Relaxed surfaces of NdCaAlO4 (Cmmm)

Miller indices refer to the conventional cell with roughly a = 5.2 Å, b = 12.2 Å, c = 5.2 Å. A slab's termination, or an adsorbate's site, needn't be the most stable one. Unless it was free, the lattice is the bulk crystal's, which may come from another functional.

A (010) slab (4 Al, 4 Ca, 4 Nd and 16 O atoms), relaxed in r2SCAN:
28
Lattice="5.1949 0 0 0 5.2139 0 0 0 25.612" pbc="T T F"
O 0 0 7.776
O 2.597 2.607 7.786
Nd 0 2.607 8.026
Ca 2.597 0 8.114
Al 0 0 9.715
O 1.277 1.321 9.764
O 3.918 1.321 9.764
Al 2.597 2.607 9.753
O 1.277 3.893 9.764
O 3.918 3.893 9.764
Ca 2.597 0 11.505
Nd 0 2.607 11.498
O 0 0 11.782
O 2.597 2.607 11.772
O 2.597 0 13.84
O 0 2.607 13.83
Nd 0 0 14.114
Ca 2.597 2.607 14.107
O 1.277 1.286 15.848
O 3.918 1.286 15.848
O 1.277 3.928 15.848
O 3.918 3.928 15.848
Al 2.597 0 15.859
Al 0 2.607 15.897
Ca 2.597 2.607 17.498
Nd 0 0 17.586
O 2.597 0 17.826
O 0 2.607 17.836

A (010) slab with H added as an adsorbate (4 Al, 4 Ca, 1 H, 4 Nd and 16 O atoms, net moment 0.8 μB), relaxed in r2SCAN with the first 18 atoms held:
29
Lattice="5.1949 0 0 0 5.2139 0 0 0 25.612" pbc="T T F"
O 0 0 6.526
O 2.597 2.607 6.536
Nd 0 2.607 6.776
Ca 2.597 0 6.864
Al 0 0 8.465
O 1.277 1.321 8.514
O 3.918 1.321 8.514
Al 2.597 2.607 8.503
O 1.277 3.893 8.514
O 3.918 3.893 8.514
Nd 0 2.607 10.248
Ca 2.597 0 10.255
O 0 0 10.532
O 2.597 2.607 10.522
O 2.597 0 12.59
O 0 2.607 12.58
Nd 0 0 12.864
Ca 2.597 2.607 12.857
Al 2.597 0 14.424
O 1.305 1.272 14.633
O 3.89 1.272 14.634
O 1.305 3.941 14.633
O 3.89 3.942 14.633
Al 0 2.607 14.685
Ca 2.598 2.607 16.304
Nd 5.193 5.212 16.424
O 0 2.608 16.542
O 2.593 5.213 16.833
H 2.611 0 17.812

A (010) slab with H added as an adsorbate (4 Al, 4 Ca, 1 H, 4 Nd and 16 O atoms, net moment 0.8 μB), relaxed in r2SCAN with the first 18 atoms held:
29
Lattice="5.1949 0 0 0 5.2139 0 0 0 25.612" pbc="T T F"
O 0 0 6.526
O 2.597 2.607 6.536
Nd 0 2.607 6.776
Ca 2.597 0 6.864
Al 0 0 8.465
O 1.277 1.321 8.514
O 3.918 1.321 8.514
Al 2.597 2.607 8.503
O 1.277 3.893 8.514
O 3.918 3.893 8.514
Nd 0 2.607 10.248
Ca 2.597 0 10.255
O 0 0 10.532
O 2.597 2.607 10.522
O 2.597 0 12.59
O 0 2.607 12.58
Nd 0 0 12.864
Ca 2.597 2.607 12.857
Al 2.603 5.211 14.442
O 3.915 1.25 14.636
O 3.869 3.909 14.57
O 1.283 3.956 14.631
O 1.316 1.282 14.672
Al 5.192 2.606 14.681
Ca 2.646 2.619 16.301
Nd 0.027 5.17 16.425
O 5.141 2.682 16.541
O 2.73 5.092 16.785
H 2.43 0.039 17.717

A (010) slab (4 Al, 4 Ca, 4 Nd and 16 O atoms), relaxed in HSE06+D4 with the first 18 atoms held:
28
Lattice="5.1949 0 0 0 5.2139 0 0 0 25.612" pbc="T T F"
O 0 0 6.526
O 2.597 2.607 6.536
Nd 0 2.607 6.776
Ca 2.597 0 6.864
Al 0 0 8.465
O 1.277 1.321 8.514
O 3.918 1.321 8.514
Al 2.597 2.607 8.503
O 1.277 3.893 8.514
O 3.918 3.893 8.514
Nd 0 2.607 10.248
Ca 2.597 0 10.255
O 0 0 10.532
O 2.597 2.607 10.522
O 2.597 0 12.59
O 0 2.607 12.58
Nd 0 0 12.864
Ca 2.597 2.607 12.857
Al 2.597 0 14.582
O 1.274 1.284 14.574
O 3.92 1.284 14.574
Al 0 2.607 14.62
O 1.274 3.93 14.574
O 3.92 3.93 14.574
Ca 2.597 2.607 16.212
Nd 0 0 16.29
O 2.597 0 16.539
O 0 2.607 16.549

A (010) slab with H added as an adsorbate (4 Al, 4 Ca, 1 H, 4 Nd and 16 O atoms), relaxed in HSE06+D4 with the first 18 atoms held:
29
Lattice="5.1949 0 0 0 5.2139 0 0 0 25.612" pbc="T T F"
O 0 0 6.526
O 2.597 2.607 6.536
Nd 0 2.607 6.776
Ca 2.597 0 6.864
Al 0 0 8.465
O 1.277 1.321 8.514
O 3.918 1.321 8.514
Al 2.597 2.607 8.503
O 1.277 3.893 8.514
O 3.918 3.893 8.514
Nd 0 2.607 10.248
Ca 2.597 0 10.255
O 0 0 10.532
O 2.597 2.607 10.522
O 2.597 0 12.59
O 0 2.607 12.58
Nd 0 0 12.864
Ca 2.597 2.607 12.857
Al 2.597 5.212 14.407
O 1.303 3.942 14.611
O 3.891 3.941 14.611
O 1.298 1.259 14.651
O 3.898 1.258 14.651
Al 0 2.601 14.664
Ca 2.597 2.607 16.298
Nd 0 5.153 16.378
O 0 2.678 16.518
O 2.597 5.141 16.833
H 2.599 5.194 17.805
